Relaxed surfaces of CaBiLu3Si3O13 (P-3)

Miller indices refer to the conventional cell with roughly a = 9.3 Å, c = 6.7 Å. A slab's termination, or an adsorbate's site, needn't be the most stable one. Unless it was free, the lattice is the bulk crystal's, which may come from another functional.

A (0001) slab (4 Bi, 4 Ca, 12 Lu, 52 O and 12 Si atoms), relaxed in r2SCAN:
84
Lattice="9.2891 0 0 -4.6445 8.0446 0 0 0 28.6721" pbc="T T F"
Ca 0 5.363 7.87
O 0.481 2.93 7.989
O -2.347 6.163 7.989
O 1.867 6.996 7.989
O 5.971 1.454 8.992
O 2.918 2.147 8.992
O 5.045 4.444 8.992
O 0 0 9.127
Si 1.574 3.09 9.166
Si -2.755 5.136 9.166
Si 1.181 7.863 9.166
O -1.564 4.063 9.332
O 1.908 4.659 9.332
O -0.344 7.368 9.332
Lu -1.023 1.887 9.37
Lu 3.522 6.215 9.37
Lu -2.499 7.987 9.37
Bi 4.645 2.682 10.275
O 0.775 2.577 10.515
O -2.8 6.085 10.515
O 2.026 7.427 10.515
Bi 0 5.363 11.177
O 2.637 0.66 11.382
O 7.399 1.953 11.382
O 3.898 5.431 11.382
O 0 0 12.644
Si 3.549 0.18 12.64
O 5.008 0.854 12.619
Si 7.358 2.984 12.64
O 2.881 3.281 12.619
O 6.045 3.909 12.619
Si 3.026 4.881 12.64
Lu 7.126 0.018 12.666
Lu 1.097 1.864 12.666
O -0.531 3.844 12.666
O 1.581 5.663 12.666
Lu 5.71 6.162 12.666
O -1.05 6.582 12.666
O 2.679 0.69 13.914
O 7.352 1.975 13.914
O 3.903 5.38 13.914
Ca 4.645 2.682 14.132
Ca 0 5.363 14.54
O 0.742 2.665 14.758
O -2.708 6.07 14.758
O 1.966 7.354 14.758
O 0 0 16.028
O 5.695 1.462 16.006
Lu -1.066 1.882 16.006
O 3.064 2.381 16.006
Si 1.619 3.164 16.032
O 5.175 4.201 16.006
Si -2.714 5.061 16.032
Lu 3.547 6.181 16.006
Si 1.095 7.864 16.032
Lu -2.482 8.026 16.006
O -1.401 4.135 16.053
O 1.764 4.764 16.053
O -0.363 7.19 16.053
O 0.746 2.614 17.29
O -2.754 6.091 17.29
O 2.008 7.384 17.29
Bi 4.645 2.682 17.495
O 2.619 0.617 18.157
O 7.445 1.959 18.157
O 3.87 5.468 18.157
Bi 0 5.363 18.397
Lu 7.143 0.058 19.302
O 4.988 0.677 19.34
Lu 1.123 1.829 19.302
O 2.737 3.386 19.34
O 6.209 3.981 19.34
Lu 5.667 6.158 19.302
O 0 0 19.545
Si 3.463 0.182 19.506
Si 7.4 2.908 19.506
Si 3.07 4.954 19.506
O -0.4 3.6 19.68
O 1.726 5.898 19.68
O -1.326 6.591 19.68
O 2.778 1.049 20.683
O 6.992 1.881 20.683
O 4.164 5.114 20.683
Ca 4.645 2.682 20.802

A (0001) slab (6 Bi, 6 Ca, 18 Lu, 78 O and 18 Si atoms), relaxed in r2SCAN with the first 50 atoms held:
126
Lattice="9.2891 0 0 -4.6445 8.0446 0 0 0 35.4607" pbc="T T F"
O 2.622 0.677 13.899
O 7.392 1.932 13.899
O 3.92 5.435 13.899
Ca 4.645 2.682 14.263
Ca 0 5.363 14.409
O 0.725 2.609 14.773
O -2.747 6.112 14.773
O 2.022 7.367 14.773
Lu 2.158 0.006 16.018
O 5.7 1.454 16.014
Lu 8.205 1.866 16.018
O 3.054 2.381 16.014
Si 1.615 3.145 16.021
O -1.399 4.149 15.974
O 5.18 4.21 16.014
O 1.751 4.758 15.974
Si -2.729 5.073 16.021
Lu 3.571 6.173 16.018
O -0.352 7.182 15.974
Si 1.113 7.871 16.021
O 0 0 16.073
O 0.739 2.706 17.327
O -2.671 6.052 17.327
O 1.932 7.332 17.327
Bi 4.645 2.682 17.613
Bi 0 5.363 17.848
O 2.713 0.713 18.134
O 7.315 1.993 18.134
O 3.905 5.339 18.134
O 0 0 19.388
Si 3.531 0.173 19.44
Lu 1.074 1.872 19.442
Si 7.373 2.971 19.44
O -0.535 3.835 19.447
Si 3.029 4.9 19.44
O 1.591 5.664 19.447
Lu -3.561 6.179 19.442
O -1.056 6.591 19.447
Lu 2.487 8.039 19.442
O 4.997 0.862 19.487
O 2.893 3.286 19.487
O 6.044 3.896 19.487
O 2.622 0.677 20.688
O 7.392 1.932 20.688
O 3.92 5.435 20.688
Ca 4.645 2.682 21.052
Ca 0 5.363 21.197
O 0.725 2.609 21.562
O -2.747 6.112 21.562
O 2.022 7.367 21.562
Ca 0 5.363 7.848
O 0.48 2.923 7.981
O -2.353 6.168 7.981
O 1.873 6.998 7.981
O 5.961 1.451 8.991
O 2.921 2.157 8.991
O 5.052 4.436 8.991
O 0 0 9.133
Si 1.572 3.091 9.157
Si -2.753 5.138 9.157
Si 1.182 7.86 9.157
O -1.55 4.074 9.321
O 1.891 4.665 9.321
O -0.341 7.35 9.321
Lu -1.028 1.886 9.372
Lu 3.525 6.211 9.372
Lu -2.497 7.991 9.372
Bi 4.645 2.682 10.292
O 0.773 2.582 10.511
O -2.795 6.084 10.511
O 2.021 7.423 10.511
Bi 0 5.363 11.138
O 2.676 0.69 11.369
O 7.353 1.972 11.369
O 3.905 5.382 11.369
O 0 0 12.581
O -0.53 3.833 12.646
O 1.59 5.669 12.646
O -1.06 6.587 12.646
Lu 7.128 0.014 12.666
Si 3.546 0.191 12.651
O 5.008 0.848 12.69
Lu 1.093 1.864 12.666
Si 7.351 2.976 12.651
O 2.875 3.283 12.69
O 6.051 3.913 12.69
Si 3.037 4.878 12.651
Lu 5.713 6.166 12.666
O 5.705 1.458 22.815
Lu -1.068 1.878 22.795
O 3.054 2.375 22.815
Si 1.608 3.166 22.81
O -1.406 4.131 22.77
O 5.174 4.212 22.815
O 1.77 4.761 22.77
Si -2.706 5.069 22.81
Lu 3.552 6.18 22.795
O -0.364 7.197 22.77
Si 1.098 7.854 22.81
Lu -2.484 8.031 22.795
O 0 0 22.88
O 0.74 2.663 24.092
O -2.709 6.072 24.092
O 1.969 7.354 24.092
Bi 4.645 2.682 24.323
O 2.623 0.621 24.95
O 7.439 1.961 24.95
O 3.871 5.462 24.95
Bi 0 5.363 25.168
Lu 7.142 0.053 26.088
O 4.986 0.695 26.14
Lu 1.12 1.833 26.088
O 2.753 3.379 26.14
O 6.195 3.97 26.14
Lu 5.672 6.158 26.088
O 0 0 26.327
Si 3.463 0.185 26.303
Si 7.398 2.907 26.303
Si 3.073 4.953 26.303
O -0.407 3.608 26.47
O 1.723 5.888 26.47
O -1.316 6.593 26.47
O 2.771 1.046 27.48
O 6.998 1.877 27.48
O 4.165 5.122 27.48
Ca 4.645 2.682 27.613
